Relaxed structures from a DFT study of an adatom of H on free-standing monolayer 1T-SnS2

They can include metastable forms and reference structures, such as a clean host or a free molecule. Learned potentials proposed many of the starting structures, and made any amorphous part.

A slab (HS72Sn36, charge -2, net moment 1 μB), relaxed in r2SCAN+rVV10:
109
Lattice="21.931 0 0 -10.9655 18.9928 0 0 0 19" pbc="T T F"
S 1.832 1.049 7.719
S 5.511 1.066 7.688
S 9.151 1.059 7.695
S 12.791 1.058 7.693
S 16.443 1.058 7.692
S 20.075 1.065 7.684
S 0.009 4.218 7.662
S 3.652 4.215 7.665
S 7.331 4.223 7.674
S 10.968 4.213 7.686
S 14.62 4.216 7.683
S 18.259 4.219 7.668
S -1.826 7.393 7.659
S 1.827 7.39 7.657
S 5.492 7.393 7.665
S 9.14 7.395 7.679
S 12.796 7.402 7.687
S 16.442 7.395 7.673
S -3.644 10.55 7.676
S 0.002 10.543 7.667
S 3.658 10.546 7.671
S 7.303 10.546 7.681
S 10.97 10.559 7.71
S 14.617 10.556 7.707
S -5.474 13.717 7.706
S -1.821 13.715 7.683
S 1.832 13.726 7.679
S 5.475 13.714 7.686
S 9.135 13.716 7.708
S 12.793 13.678 7.726
S -7.193 16.944 7.707
S -3.646 16.868 7.72
S 0.012 16.875 7.697
S 3.647 16.872 7.696
S 7.304 16.868 7.719
S 10.852 16.941 7.705
Sn 1.829 3.169 9.137
Sn 5.5 3.173 9.139
Sn 20.089 3.173 9.135
Sn -3.656 6.332 9.133
Sn 0 6.328 9.124
Sn 3.658 6.328 9.127
Sn 7.314 6.332 9.141
Sn 14.62 6.334 9.15
Sn -5.476 9.493 9.15
Sn -1.826 9.494 9.132
Sn 1.829 9.492 9.131
Sn 5.483 9.494 9.138
Sn 0.002 12.659 9.143
Sn 3.655 12.659 9.145
Sn 3.712 0.006 9.152
Sn 21.878 0.006 9.15
Sn 9.145 3.164 9.156
Sn 12.794 3.164 9.156
Sn 16.444 3.164 9.151
Sn 10.969 6.334 9.154
Sn 9.134 9.493 9.156
Sn 12.794 9.504 9.171
Sn -7.29 12.66 9.205
Sn -3.649 12.662 9.156
Sn 7.307 12.662 9.16
Sn 10.947 12.66 9.207
Sn -5.477 15.818 9.204
Sn -1.819 15.823 9.169
Sn 1.829 15.823 9.159
Sn 5.477 15.823 9.17
Sn 9.136 15.817 9.203
Sn 12.794 15.76 9.187
Sn -3.636 18.985 9.179
Sn 0.006 18.988 9.169
Sn 3.652 18.988 9.167
Sn 7.294 18.985 9.175
S -0.007 2.148 10.616
S 3.664 2.146 10.618
S 7.331 2.127 10.627
S 10.97 2.12 10.628
S 14.621 2.124 10.626
S 18.257 2.124 10.622
S -1.828 5.276 10.599
S 1.824 5.274 10.6
S 5.49 5.276 10.605
S 9.136 5.27 10.617
S 12.798 5.269 10.621
S 16.448 5.27 10.611
S -3.639 8.432 10.607
S -0.001 8.437 10.596
S 3.656 8.441 10.6
S 7.296 8.429 10.614
S 10.968 8.435 10.628
S 14.622 8.432 10.624
S -5.456 11.564 10.634
S -1.818 11.584 10.614
S 1.83 11.588 10.609
S 5.47 11.585 10.618
S 9.119 11.565 10.639
S -3.626 14.764 10.642
S 0.017 14.768 10.626
S 3.64 14.766 10.627
S 7.284 14.768 10.644
S -1.805 17.941 10.648
S 1.827 17.925 10.637
S 5.467 17.942 10.647
S 12.793 11.585 10.656
S -7.165 14.682 10.715
S 10.822 14.681 10.716
S -5.453 17.947 10.664
S 9.106 17.949 10.661
S -9.135 18.147 10.825
H 1.832 0.43 11.343

A slab (HS72Sn36, charge -2, net moment 1 μB), relaxed in r2SCAN+rVV10:
109
Lattice="21.931 0 0 -10.9655 18.9928 0 0 0 19" pbc="T T F"
S 1.826 0.918 7.693
S 5.478 1.047 7.698
S 9.14 1.045 7.674
S 16.447 1.047 7.666
S 12.777 1.052 7.663
S 20.098 1.055 7.715
S 3.681 4.235 7.716
S 7.295 4.216 7.702
S 10.949 4.213 7.674
S 14.601 4.231 7.67
S 18.243 4.234 7.682
S -0.121 4.288 7.696
S -1.827 7.396 7.711
S 1.816 7.389 7.699
S 5.472 7.376 7.702
S 9.114 7.375 7.683
S 12.79 7.386 7.68
S 16.429 7.388 7.687
S 7.297 10.539 7.673
S 10.961 10.548 7.679
S 14.61 10.543 7.685
S -3.662 10.56 7.688
S -0.009 10.555 7.677
S 3.645 10.559 7.674
S -5.478 13.708 7.687
S -1.843 13.71 7.672
S 1.828 13.718 7.667
S 5.469 13.709 7.662
S 9.138 13.697 7.669
S 12.783 13.703 7.686
S 10.961 16.846 7.68
S -7.303 16.877 7.71
S -3.656 16.872 7.677
S -0.001 16.882 7.667
S 3.645 16.875 7.66
S 7.3 16.885 7.666
Sn 14.615 -0.002 9.129
Sn 9.135 3.158 9.149
Sn 12.783 3.162 9.137
Sn 16.425 3.171 9.138
Sn 20.063 3.207 9.145
Sn 10.953 6.327 9.148
Sn 14.611 6.332 9.15
Sn 5.474 9.498 9.148
Sn 9.128 9.488 9.148
Sn -0.006 12.66 9.139
Sn 3.649 12.659 9.134
Sn 7.302 12.655 9.136
Sn 10.962 12.653 9.149
Sn -1.832 15.823 9.139
Sn 1.824 15.825 9.131
Sn 5.478 15.824 9.129
Sn 9.131 15.805 9.137
Sn 10.981 18.938 9.142
Sn -0.006 18.989 9.134
Sn 7.3 18.987 9.139
Sn 5.485 3.144 9.197
Sn 1.876 3.194 9.174
Sn -0.002 6.335 9.194
Sn 3.637 6.344 9.197
Sn 7.295 6.322 9.166
Sn 18.265 6.346 9.17
Sn -1.836 9.5 9.161
Sn 1.817 9.496 9.152
Sn 12.786 9.492 9.15
Sn 16.441 9.498 9.159
Sn -3.66 12.659 9.15
Sn 14.618 12.655 9.159
Sn -5.484 15.818 9.16
Sn 12.8 15.811 9.168
Sn -7.308 18.989 9.192
Sn -3.661 18.984 9.151
S 7.347 2.107 10.63
S 10.974 2.099 10.609
S 14.609 2.112 10.604
S 18.235 2.098 10.616
S 5.492 5.28 10.648
S 9.134 5.274 10.622
S 12.791 5.273 10.612
S 16.417 5.282 10.621
S 7.309 8.44 10.621
S 10.962 8.442 10.617
S 14.602 8.434 10.62
S -3.677 8.453 10.639
S -0.018 8.464 10.634
S 3.67 8.478 10.63
S -5.479 11.607 10.628
S -1.841 11.617 10.619
S 1.833 11.621 10.611
S 5.475 11.619 10.608
S 9.136 11.604 10.611
S 12.776 11.594 10.62
S 10.957 14.743 10.62
S -7.312 14.75 10.638
S -3.651 14.756 10.618
S 0.005 14.777 10.605
S 3.65 14.767 10.599
S 7.305 14.765 10.603
S -5.474 17.911 10.633
S -1.812 17.932 10.611
S 1.819 17.934 10.6
S 5.479 17.933 10.603
S 9.105 17.909 10.615
S 3.795 2.025 10.704
S -1.858 5.293 10.655
S 1.823 5.441 10.706
S -9.137 17.9 10.653
S -0.186 2.003 10.816
H 20.644 1.365 11.34

A slab (HS72Sn36, charge +1), relaxed in HSE06:
109
Lattice="21.9573 0 0 -10.9787 19.0156 0 0 0 19" pbc="T T F"
S 16.338 1.132 7.361
S 5.496 1.055 7.535
S 9.139 1.057 7.52
S 12.768 1.063 7.488
S 3.661 4.221 7.542
S 7.314 4.228 7.529
S 10.962 4.235 7.509
S 18.311 4.213 7.517
S 14.613 4.258 7.488
S -1.816 7.382 7.538
S 1.834 7.385 7.545
S 5.49 7.394 7.538
S 9.145 7.398 7.528
S 12.803 7.404 7.519
S 16.476 7.392 7.524
S -3.645 10.556 7.536
S 0.013 10.557 7.542
S 3.67 10.566 7.544
S 7.324 10.566 7.541
S 10.984 10.56 7.534
S 14.648 10.561 7.534
S -5.478 13.728 7.543
S -1.816 13.725 7.536
S 1.848 13.729 7.538
S -3.652 16.897 7.535
S 0.007 16.898 7.524
S 3.677 16.899 7.516
S 1.846 1.046 7.554
S 20.157 0.976 7.607
S 0.002 4.198 7.551
S 5.515 13.746 7.55
S 9.166 13.726 7.553
S 12.818 13.731 7.559
S -7.312 16.896 7.56
S 7.404 16.919 7.607
S 10.987 16.899 7.624
Sn 18.077 0.128 8.728
Sn 14.566 0.005 8.927
Sn 12.784 3.184 8.946
Sn 16.428 3.23 8.927
Sn 10.958 0 8.966
Sn -1.827 3.171 8.998
Sn 1.851 3.175 9.003
Sn 5.5 3.172 8.989
Sn 9.143 3.172 8.974
Sn -3.654 6.344 8.975
Sn 0.007 6.335 8.996
Sn 3.667 6.339 8.993
Sn 7.32 6.338 8.985
Sn 10.973 6.342 8.974
Sn 14.628 6.357 8.966
Sn -5.477 9.504 8.981
Sn -1.819 9.504 8.991
Sn 1.837 9.504 8.995
Sn 5.493 9.502 8.992
Sn 9.152 9.498 8.988
Sn 12.817 9.5 8.982
Sn 11.006 12.638 8.999
Sn -7.296 12.661 8.994
Sn -3.643 12.668 8.989
Sn 0.009 12.67 8.991
Sn 3.666 12.673 8.995
Sn 7.325 12.656 9.001
Sn -9.103 15.82 9.026
Sn -5.463 15.835 8.995
Sn -1.82 15.838 8.981
Sn 1.828 15.84 8.974
Sn 5.49 15.843 8.997
Sn 9.203 15.76 9.045
Sn -10.877 19.013 9.045
Sn -7.272 19.012 9
Sn -3.648 19.012 8.983
S 3.67 2.107 10.447
S 7.326 2.11 10.434
S 10.983 2.114 10.413
S 14.638 2.113 10.367
S 18.251 2.059 10.351
S -1.84 5.265 10.441
S 1.83 5.276 10.449
S 5.493 5.28 10.44
S 9.152 5.281 10.428
S 12.81 5.278 10.413
S 16.464 5.278 10.416
S -3.653 8.44 10.435
S 0.004 8.443 10.445
S 3.664 8.45 10.445
S 10.985 8.447 10.433
S 14.647 8.444 10.431
S 7.323 8.45 10.44
S -5.472 11.608 10.441
S -1.818 11.614 10.442
S 1.84 11.622 10.444
S 5.495 11.624 10.447
S 9.16 11.615 10.445
S 12.829 11.602 10.447
S -3.639 14.782 10.442
S 0.014 14.79 10.435
S 3.67 14.808 10.44
S -5.463 17.951 10.448
S -1.819 17.956 10.431
S 1.831 17.965 10.415
S 5.512 18.027 10.35
S 0.001 2.1 10.459
S 11.019 14.747 10.485
S -7.287 14.772 10.461
S 7.331 14.795 10.458
S -9.092 17.946 10.486
S 9.253 17.899 10.592
H 9.985 17.475 11.639

A slab (HS72Sn36, net moment 1 μB), relaxed in HSE06:
109
Lattice="21.9573 0 0 -10.9787 19.0156 0 0 0 19" pbc="T T F"
S 1.855 1.061 7.615
S 5.505 1.06 7.592
S 9.153 1.056 7.591
S 12.805 1.054 7.602
S 16.4 1.096 7.565
S 20.222 1.067 7.644
S 0.004 4.219 7.632
S 3.664 4.226 7.61
S 7.324 4.225 7.598
S 10.982 4.224 7.596
S 14.639 4.231 7.603
S 18.305 4.226 7.611
S -1.822 7.393 7.601
S 1.836 7.392 7.609
S 5.492 7.393 7.605
S 9.152 7.392 7.598
S 12.811 7.392 7.591
S 16.476 7.395 7.593
S 10.984 10.549 7.592
S -3.651 10.561 7.588
S 0.009 10.559 7.596
S 3.666 10.56 7.609
S 7.321 10.561 7.61
S 14.643 10.561 7.587
S -5.484 13.731 7.587
S -1.822 13.728 7.588
S 1.836 13.728 7.601
S 5.497 13.733 7.632
S 9.158 13.709 7.615
S 12.815 13.732 7.599
S 7.358 16.816 7.643
S -7.315 16.898 7.6
S -3.654 16.9 7.586
S 0.004 16.896 7.592
S 3.663 16.897 7.611
S 10.973 16.906 7.664
Sn 3.693 0.004 9.047
Sn 18.175 0.071 8.971
Sn 9.154 3.168 9.047
Sn 10.982 6.335 9.047
Sn 14.639 6.347 9.046
Sn -5.481 9.505 9.037
Sn -1.823 9.506 9.044
Sn 12.816 9.5 9.041
Sn 10.992 12.646 9.047
Sn -7.308 12.669 9.038
Sn -3.651 12.673 9.035
Sn 0.005 12.673 9.044
Sn -5.477 15.841 9.038
Sn -1.824 15.841 9.036
Sn 1.831 15.839 9.05
Sn -3.649 19.013 9.04
Sn -0.007 19.011 9.046
Sn 0.059 0.024 9.081
Sn -1.829 3.172 9.092
Sn 1.844 3.179 9.076
Sn 5.5 3.172 9.053
Sn 12.807 3.17 9.053
Sn 16.462 3.203 9.069
Sn -3.653 6.341 9.05
Sn 0.006 6.339 9.064
Sn 3.666 6.339 9.061
Sn 7.324 6.336 9.052
Sn 1.835 9.505 9.054
Sn 5.492 9.502 9.06
Sn 9.152 9.498 9.053
Sn 3.662 12.671 9.064
Sn 7.318 12.66 9.075
Sn -9.127 15.834 9.06
Sn 5.487 15.844 9.091
Sn 9.158 15.783 9.08
Sn 3.627 19.005 9.069
S 0.027 2.116 10.542
S 3.681 2.113 10.509
S 7.328 2.108 10.496
S 10.976 2.113 10.499
S 14.632 2.117 10.503
S 18.275 2.195 10.533
S -1.825 5.296 10.518
S 1.845 5.287 10.521
S 5.499 5.28 10.505
S 9.154 5.279 10.498
S 12.807 5.285 10.499
S 16.459 5.309 10.507
S 3.664 8.449 10.51
S 7.326 8.444 10.505
S 10.987 8.447 10.496
S -3.655 8.456 10.495
S 0.005 8.457 10.505
S 14.642 8.459 10.493
S -5.482 11.617 10.488
S -1.826 11.619 10.491
S 1.828 11.615 10.504
S 5.493 11.605 10.52
S 9.16 11.602 10.509
S 12.823 11.608 10.494
S -7.301 14.78 10.498
S -3.653 14.785 10.487
S -0.002 14.784 10.495
S 3.651 14.779 10.517
S 7.33 14.765 10.541
S 11.008 14.753 10.518
S 5.407 17.939 10.533
S -9.102 17.952 10.519
S -5.471 17.953 10.494
S -1.834 17.952 10.493
S 1.802 17.954 10.507
S 9.319 17.861 10.722
H 10.318 17.285 11.435

A slab (HS72Sn36, charge -1), relaxed in HSE06:
109
Lattice="21.9573 0 0 -10.9787 19.0156 0 0 0 19" pbc="T T F"
S 14.643 10.556 7.642
S -5.483 13.731 7.633
S 12.816 13.731 7.642
S -7.313 16.899 7.642
S -3.65 16.904 7.642
S 12.836 1.049 7.742
S 1.861 1.075 7.696
S 5.516 1.067 7.657
S 9.167 1.058 7.675
S 0.003 4.236 7.738
S 3.666 4.232 7.694
S 7.333 4.224 7.681
S 11 4.214 7.701
S 14.659 4.207 7.742
S 18.297 4.229 7.737
S -1.828 7.4 7.683
S 1.84 7.398 7.692
S 5.494 7.393 7.69
S 9.157 7.385 7.681
S 12.817 7.379 7.675
S 16.479 7.394 7.676
S 10.983 10.537 7.657
S -3.653 10.561 7.651
S 0.007 10.561 7.668
S 3.663 10.555 7.692
S 7.317 10.557 7.694
S -1.823 13.73 7.651
S 1.827 13.731 7.684
S 5.482 13.727 7.739
S 9.149 13.698 7.695
S 0.007 16.894 7.677
S 3.657 16.902 7.738
S 10.962 16.913 7.736
S 16.456 1.064 7.828
S 20.265 1.133 7.755
S 7.322 16.747 7.755
Sn 3.689 0.009 9.102
Sn 5.5 3.173 9.13
Sn 9.162 3.166 9.137
Sn -3.651 6.336 9.15
Sn 3.667 6.34 9.146
Sn 7.327 6.335 9.135
Sn 10.988 6.33 9.137
Sn 14.645 6.343 9.141
Sn -5.484 9.505 9.102
Sn -1.825 9.506 9.113
Sn 1.834 9.506 9.132
Sn 5.493 9.502 9.146
Sn 9.152 9.498 9.129
Sn 12.817 9.5 9.105
Sn 10.986 12.648 9.102
Sn -7.315 12.674 9.08
Sn -3.656 12.675 9.09
Sn 0.005 12.675 9.113
Sn -9.141 15.842 9.1
Sn -5.484 15.846 9.08
Sn -1.824 15.844 9.102
Sn -3.648 19.013 9.105
Sn 0 19.008 9.142
Sn 0.041 0.046 9.164
Sn 1.838 3.184 9.168
Sn 12.825 3.16 9.186
Sn 16.485 3.186 9.246
Sn 20.123 3.171 9.223
Sn 0.009 6.345 9.151
Sn 3.659 12.668 9.152
Sn 7.311 12.664 9.168
Sn 1.837 15.841 9.151
Sn 9.13 15.789 9.163
Sn 5.487 15.85 9.224
Sn 3.655 18.994 9.247
Sn 18.254 0.026 9.353
S -5.49 11.626 10.539
S 12.823 11.61 10.544
S -7.304 14.782 10.536
S -3.664 14.788 10.539
S -5.473 17.952 10.545
S 3.695 2.116 10.584
S 7.326 2.105 10.571
S 10.96 2.114 10.605
S -1.803 5.335 10.618
S 1.863 5.297 10.612
S 5.506 5.28 10.587
S 9.153 5.281 10.586
S 12.799 5.298 10.604
S 16.445 5.355 10.622
S 3.666 8.448 10.594
S 7.33 8.438 10.587
S -3.658 8.475 10.571
S 0.008 8.471 10.583
S 10.99 8.45 10.571
S 14.635 8.479 10.566
S -1.834 11.624 10.555
S 1.817 11.605 10.583
S 5.494 11.585 10.612
S 9.164 11.589 10.584
S 3.629 14.741 10.619
S 11.02 14.736 10.571
S -0.019 14.778 10.572
S -1.855 17.949 10.567
S 1.756 17.944 10.623
S -9.081 17.951 10.571
S 0.059 2.133 10.659
S 14.613 2.128 10.675
S 7.333 14.729 10.659
S 18.295 2.385 10.773
S 5.253 17.827 10.773
S 9.441 17.791 10.874
H 10.545 17.156 11.367

A slab (HS72Sn36, charge +1), relaxed in r2SCAN+rVV10:
109
Lattice="21.931 0 0 -10.9655 18.9928 0 0 0 19" pbc="T T F"
S 16.319 1.131 7.372
S 5.485 1.053 7.541
S 9.125 1.056 7.527
S 12.751 1.062 7.497
S 3.653 4.217 7.545
S 7.303 4.223 7.533
S 10.948 4.232 7.516
S 18.286 4.211 7.525
S 14.594 4.255 7.498
S -1.819 7.377 7.548
S 1.828 7.379 7.549
S 5.481 7.388 7.541
S 9.132 7.391 7.534
S 12.786 7.397 7.53
S 16.453 7.386 7.537
S -3.646 10.547 7.55
S 3.662 10.556 7.549
S 7.313 10.556 7.547
S 10.969 10.55 7.544
S 14.627 10.551 7.549
S -1.819 13.711 7.548
S 1.841 13.715 7.547
S -3.651 16.877 7.546
S 0.003 16.879 7.534
S 3.67 16.879 7.525
S 1.838 1.046 7.561
S 20.132 0.98 7.607
S -0.001 4.197 7.556
S 0.008 10.548 7.551
S -5.476 13.713 7.557
S 5.504 13.73 7.556
S 9.151 13.713 7.562
S 12.799 13.717 7.571
S -7.308 16.876 7.57
S 7.39 16.896 7.607
S 10.97 16.88 7.631
Sn 18.059 0.126 8.748
Sn 3.697 -0.001 9.022
Sn 7.318 -0.002 9.007
Sn 10.943 0.002 8.991
Sn 14.549 0.007 8.951
Sn -1.826 3.171 9.02
Sn 1.845 3.174 9.022
Sn 5.49 3.17 9.008
Sn 9.13 3.17 8.995
Sn 12.767 3.181 8.969
Sn 16.407 3.225 8.951
Sn -3.652 6.339 9.002
Sn 0.004 6.331 9.018
Sn 3.659 6.333 9.011
Sn 7.308 6.332 9.003
Sn 10.958 6.336 8.997
Sn 14.608 6.35 8.993
Sn -5.474 9.494 9.012
Sn -1.82 9.495 9.018
Sn 1.832 9.495 9.016
Sn 5.483 9.492 9.012
Sn 9.138 9.488 9.01
Sn 12.798 9.49 9.01
Sn -7.291 12.648 9.025
Sn 7.313 12.643 9.023
Sn 10.987 12.627 9.025
Sn -3.643 12.655 9.019
Sn 0.005 12.657 9.017
Sn 3.658 12.66 9.018
Sn -5.461 15.818 9.023
Sn -1.821 15.821 9.009
Sn 1.823 15.822 9.001
Sn 5.479 15.824 9.02
Sn 0.092 0 9.066
Sn 9.184 15.749 9.066
Sn -9.097 15.804 9.054
S 14.619 2.112 10.407
S 18.231 2.055 10.389
S 5.509 18.005 10.388
S -0.002 2.102 10.496
S 3.662 2.107 10.483
S 7.314 2.11 10.47
S 10.967 2.114 10.451
S -1.839 5.261 10.481
S 1.826 5.272 10.484
S 5.483 5.275 10.475
S 9.138 5.275 10.464
S 12.791 5.272 10.453
S 16.443 5.271 10.457
S -3.651 8.432 10.479
S 0.002 8.435 10.485
S 3.657 8.441 10.481
S 7.31 8.441 10.476
S 10.967 8.438 10.473
S 14.626 8.435 10.475
S -5.469 11.596 10.488
S -1.818 11.602 10.486
S 1.835 11.61 10.484
S 5.485 11.611 10.485
S 9.144 11.603 10.485
S 12.807 11.591 10.49
S 10.998 14.735 10.525
S -7.284 14.757 10.505
S -3.639 14.767 10.486
S 0.011 14.775 10.477
S 3.662 14.791 10.481
S 7.317 14.779 10.496
S -9.088 17.928 10.524
S -5.462 17.933 10.488
S -1.819 17.937 10.472
S 1.829 17.946 10.456
S 9.227 17.887 10.631
H 10.011 17.433 11.628

A slab (HS72Sn36, charge +1), relaxed in rev-vdW-DF2:
109
Lattice="22.0974 0 0 -11.0487 19.1369 0 0 0 19" pbc="T T F"
S 16.432 1.145 7.362
S 12.843 1.071 7.509
S 18.425 4.246 7.533
S 11.026 4.265 7.536
S 14.701 4.29 7.509
S 3.694 17.005 7.533
S 1.844 1.049 7.593
S 20.299 0.988 7.613
S 5.524 1.062 7.568
S 9.191 1.065 7.55
S 0.001 4.23 7.572
S 3.68 4.248 7.57
S 7.356 4.256 7.559
S -1.833 7.435 7.563
S 1.842 7.435 7.569
S 5.522 7.444 7.565
S 9.199 7.448 7.559
S 16.575 7.444 7.552
S 12.88 7.455 7.55
S -3.675 10.629 7.568
S 0.007 10.628 7.569
S 3.689 10.635 7.569
S 7.368 10.636 7.57
S 11.05 10.632 7.568
S 14.735 10.633 7.57
S -5.521 13.819 7.581
S -1.835 13.816 7.568
S 1.852 13.817 7.563
S 5.545 13.831 7.572
S 9.221 13.825 7.593
S 12.894 13.826 7.6
S -7.368 17.005 7.6
S -3.682 17.007 7.57
S 0 17.008 7.552
S 7.453 17.011 7.613
S 11.05 17.01 7.669
Sn 18.194 0.128 8.732
Sn 11.025 0.002 9.028
Sn 14.658 0.006 8.974
Sn -1.842 3.196 9.047
Sn 9.198 3.194 9.038
Sn 12.863 3.205 9.002
Sn 16.532 3.25 8.974
Sn -3.681 6.388 9.033
Sn 7.362 6.381 9.048
Sn 11.039 6.385 9.038
Sn 14.718 6.399 9.029
Sn -5.517 9.567 9.049
Sn -1.837 15.942 9.049
Sn 1.835 15.942 9.033
Sn 5.519 15.945 9.047
Sn 3.722 0 9.069
Sn 7.372 -0.001 9.051
Sn 1.857 3.196 9.064
Sn 5.53 3.194 9.054
Sn 0.002 6.379 9.054
Sn 3.685 6.382 9.053
Sn -1.836 9.568 9.054
Sn 1.844 9.567 9.055
Sn 5.523 9.565 9.053
Sn 9.206 9.561 9.054
Sn 12.894 9.563 9.051
Sn -7.348 12.744 9.069
Sn 7.368 12.741 9.064
Sn 11.068 12.724 9.069
Sn -3.672 12.752 9.058
Sn 0.004 12.754 9.054
Sn 3.684 12.756 9.054
Sn -9.167 15.924 9.108
Sn -5.504 15.939 9.069
Sn 9.251 15.876 9.126
Sn -10.964 19.135 9.126
S 18.37 2.056 10.419
S 5.563 18.148 10.419
S 3.688 2.125 10.547
S 7.369 2.127 10.534
S 11.054 2.129 10.508
S 14.734 2.125 10.451
S -1.857 5.3 10.531
S 1.836 5.313 10.543
S 5.522 5.317 10.538
S 9.207 5.316 10.526
S 12.89 5.31 10.508
S 16.569 5.306 10.506
S -3.68 8.494 10.532
S -0.001 8.499 10.54
S 3.682 8.506 10.54
S 7.364 8.506 10.538
S 11.05 8.502 10.534
S 14.737 8.497 10.532
S -5.511 11.683 10.547
S -1.833 11.69 10.542
S 1.847 11.699 10.54
S 5.524 11.701 10.543
S 9.211 11.691 10.547
S -3.666 14.878 10.547
S 0.011 14.888 10.532
S 3.689 14.906 10.531
S -1.831 18.073 10.532
S 1.848 18.083 10.506
S -0.009 2.125 10.556
S 12.904 11.677 10.552
S 11.082 14.842 10.596
S -7.337 14.868 10.572
S 7.362 14.893 10.556
S -9.154 18.066 10.596
S -5.503 18.07 10.552
S 9.304 18.018 10.733
H 10.183 17.51 11.638

A slab (HS72Sn36, net moment 1 μB), relaxed in rev-vdW-DF2:
109
Lattice="22.0974 0 0 -11.0487 19.1369 0 0 0 19" pbc="T T F"
S 16.461 1.128 7.47
S 20.334 1.033 7.639
S 1.849 1.061 7.635
S 5.537 1.068 7.619
S 9.194 1.066 7.608
S 12.865 1.07 7.579
S 0.003 4.229 7.632
S 3.684 4.253 7.629
S 7.361 4.251 7.619
S 11.034 4.261 7.6
S 14.713 4.271 7.579
S 18.425 4.252 7.596
S -1.838 7.443 7.62
S 1.85 7.442 7.632
S 5.518 7.446 7.629
S 9.206 7.448 7.619
S 16.584 7.448 7.608
S 12.881 7.452 7.608
S -3.674 10.624 7.621
S 0.008 10.627 7.628
S 3.687 10.625 7.633
S 7.366 10.631 7.63
S 11.05 10.619 7.619
S 14.735 10.632 7.62
S -5.526 13.822 7.627
S -1.83 13.817 7.621
S 1.843 13.818 7.621
S 5.546 13.831 7.633
S 9.213 13.816 7.636
S 12.902 13.828 7.641
S -7.366 16.997 7.64
S -3.681 17.007 7.62
S 0 16.998 7.608
S 3.689 17.002 7.597
S 7.43 16.958 7.64
S 11.049 17.011 7.7
Sn 18.246 0.097 8.855
Sn 0.067 0.013 9.145
Sn 3.716 0.002 9.114
Sn 7.373 -0.001 9.104
Sn 11.034 0 9.089
Sn 14.68 -0.002 9.054
Sn -1.843 3.194 9.111
Sn 1.856 3.197 9.12
Sn 5.531 3.192 9.111
Sn 9.204 3.192 9.098
Sn 12.875 3.198 9.07
Sn 16.549 3.235 9.054
Sn -3.68 6.384 9.093
Sn 0.002 6.377 9.116
Sn 3.686 6.381 9.118
Sn 7.366 6.379 9.111
Sn 11.045 6.381 9.098
Sn 14.725 6.392 9.089
Sn -5.518 9.566 9.101
Sn -1.836 9.566 9.11
Sn 1.844 9.567 9.118
Sn 5.524 9.565 9.118
Sn 9.208 9.561 9.112
Sn 12.895 9.563 9.104
Sn -7.353 12.748 9.113
Sn 7.367 12.741 9.121
Sn 11.064 12.728 9.114
Sn -3.674 12.753 9.108
Sn 0.005 12.754 9.111
Sn 3.686 12.757 9.117
Sn -9.177 15.93 9.146
Sn -5.509 15.942 9.113
Sn -1.836 15.943 9.102
Sn 1.839 15.942 9.094
Sn 5.52 15.946 9.112
Sn 9.23 15.883 9.146
S 14.735 2.125 10.53
S 18.382 2.115 10.521
S 5.517 18.108 10.522
S 0.004 2.122 10.609
S 3.691 2.133 10.602
S 7.371 2.125 10.59
S 11.053 2.135 10.572
S -1.858 5.302 10.595
S 1.849 5.308 10.607
S 5.522 5.312 10.6
S 9.215 5.312 10.588
S 12.885 5.307 10.572
S 16.573 5.309 10.57
S -3.681 8.499 10.589
S 0.001 8.507 10.601
S 3.684 8.505 10.605
S 7.368 8.51 10.6
S 11.053 8.502 10.591
S 14.735 8.509 10.588
S -5.52 11.684 10.595
S -1.832 11.689 10.596
S 1.84 11.693 10.602
S 5.535 11.692 10.608
S 9.206 11.685 10.603
S 12.905 11.68 10.6
S -7.343 14.871 10.614
S -3.672 14.885 10.595
S 0.007 14.886 10.589
S 3.687 14.905 10.595
S 7.371 14.884 10.61
S 11.074 14.861 10.632
S -9.174 18.064 10.631
S -5.504 18.069 10.6
S -1.842 18.069 10.588
S 1.848 18.078 10.571
S 9.309 18.016 10.777
H 10.295 17.446 11.53
